Relaxed crystal structures

SrLaCuO4 (I4mm), relaxed in r2SCAN:
{"group": "I4mm", "cell": {"a": 3.841, "c": 12.445}, "sites": [["La", "2a", 0, 0, 0.36], ["Sr", "2a", 0, 0, 0.6391], ["Cu", "2a", 0, 0, 0.0027], ["O", "2a", 0, 0, 0.17], ["O", "2a", 0, 0, 0.8363], ["O", "4b", 0, 0.5, -0.005]]}

SrLaCuO4 (I4mm), no spin, relaxed in r2SCAN:
{"group": "I4mm", "cell": {"a": 3.841, "c": 12.435}, "sites": [["La", "2a", 0, 0, 0.36], ["Sr", "2a", 0, 0, 0.6389], ["Cu", "2a", 0, 0, 0.002], ["O", "2a", 0, 0, 0.1704], ["O", "2a", 0, 0, 0.8365], ["O", "4b", 0, 0.5, -0.0048]]}

SrCuSi2O6 (I4/m), relaxed in r2SCAN:
{"group": "I4/m", "cell": {"a": 7.031, "c": 10.771}, "sites": [["Sr", "4d", 0, 0.5, 0.25], ["Cu", "4e", 0, 0, 0.1274], ["Si", "8h", 0.2428, 0.3028, 0], ["O", "8h", 0.2343, 0.5354, 0], ["O", "16i", 0.1427, 0.2349, 0.1268]]}

SrCuSi2O6 (P-1), relaxed in r2SCAN:
{"group": "P-1", "cell": {"a": 6.798, "b": 7.021, "c": 7.018, "alpha": 90.26, "beta": 118.04, "gamma": 112.79}, "sites": [["Sr", "2i", 0.001, 0.2551, 0.1975], ["Cu", "2i", 0.2442, 0.8977, 0.3847], ["Si", "2i", 0.4833, 0.6891, 0.2515], ["Si", "2i", 0.498, 0.7589, 0.8044], ["O", "2i", 0.2198, 0.6563, 0.2221], ["O", "2i", 0.2422, 0.7555, 0.6168], ["O", "2i", 0.2507, 0.0412, 0.1477], ["O", "2i", 0.2707, 0.1505, 0.5275], ["O", "2i", 0.4691, 0.451, 0.2464], ["O", "2i", 0.4822, 0.7604, 0.0298]]}

SrCuSi2O6 (P4/m), relaxed in r2SCAN:
{"group": "P4/m", "cell": {"a": 6.989, "c": 5.655}, "sites": [["Sr", "2f", 0, 0.5, 0.5], ["Cu", "2g", 0, 0, 0.248], ["Si", "4j", 0.2402, 0.3052, 0], ["O", "4j", 0.2342, 0.5381, 0], ["O", "8l", 0.1416, 0.2384, 0.2436]]}

SrCuSi2O6 (P-1), relaxed in r2SCAN:
{"group": "P-1", "cell": {"a": 5.616, "b": 6.884, "c": 7.111, "alpha": 91.39, "beta": 100.69, "gamma": 92.7}, "sites": [["Sr", "1a", 0, 0, 0], ["Sr", "1g", 0, 0.5, 0.5], ["Cu", "2i", 0.2445, 0.0039, 0.4621], ["Si", "2i", 0.4505, 0.24, 0.7982], ["Si", "2i", 0.467, 0.2971, 0.248], ["O", "2i", 0.1887, 0.1556, 0.6831], ["O", "2i", 0.2077, 0.2448, 0.3076], ["O", "2i", 0.2994, 0.7798, 0.6158], ["O", "2i", 0.3121, 0.8631, 0.2387], ["O", "2i", 0.4357, 0.2199, 0.0246], ["O", "2i", 0.4698, 0.4689, 0.7477]]}

SrCuGe2O6 (P-1), relaxed in r2SCAN:
{"group": "P-1", "cell": {"a": 6.939, "b": 7.248, "c": 7.257, "alpha": 90.49, "beta": 118.07, "gamma": 112.72}, "sites": [["Sr", "2i", 0.0002, 0.2555, 0.1916], ["Cu", "2i", 0.2318, 0.8943, 0.3809], ["Ge", "2i", 0.4801, 0.6936, 0.2587], ["Ge", "2i", 0.4952, 0.769, 0.7985], ["O", "2i", 0.2002, 0.6521, 0.2288], ["O", "2i", 0.2219, 0.7613, 0.6061], ["O", "2i", 0.2375, 0.0232, 0.1472], ["O", "2i", 0.2562, 0.1452, 0.5103], ["O", "2i", 0.4437, 0.438, 0.2404], ["O", "2i", 0.4639, 0.7746, 0.0259]]}

Sr2Cu3O2(BO3)2 (C2/m), relaxed in PBE:
{"group": "C2/m", "cell": {"a": 12.104, "b": 5.352, "c": 8.732, "beta": 130.4}, "sites": [["Sr", "4i", 0.3458, 0, 0.4592], ["Cu", "2a", 0, 0, 0], ["Cu", "4e", 0.25, 0.25, 0], ["B", "4i", 0.0008, 0, 0.3313], ["O", "4i", 0.1494, 0, 0.4648], ["O", "4i", 0.1809, 0, 0.0828], ["O", "8j", 0.0724, 0.2288, 0.7294]]}

Sr2Cu3O2(BO3)2 (C2/m), relaxed in r2SCAN:
{"group": "C2/m", "cell": {"a": 11.974, "b": 5.285, "c": 8.559, "beta": 129.9}, "sites": [["Sr", "4i", 0.3471, 0, 0.4604], ["Cu", "2a", 0, 0, 0], ["Cu", "4e", 0.25, 0.25, 0], ["B", "4i", -0.0008, 0, 0.3306], ["O", "4i", 0.1471, 0, 0.4619], ["O", "4i", 0.1811, 0, 0.082], ["O", "8j", 0.0744, 0.2295, 0.7301]]}
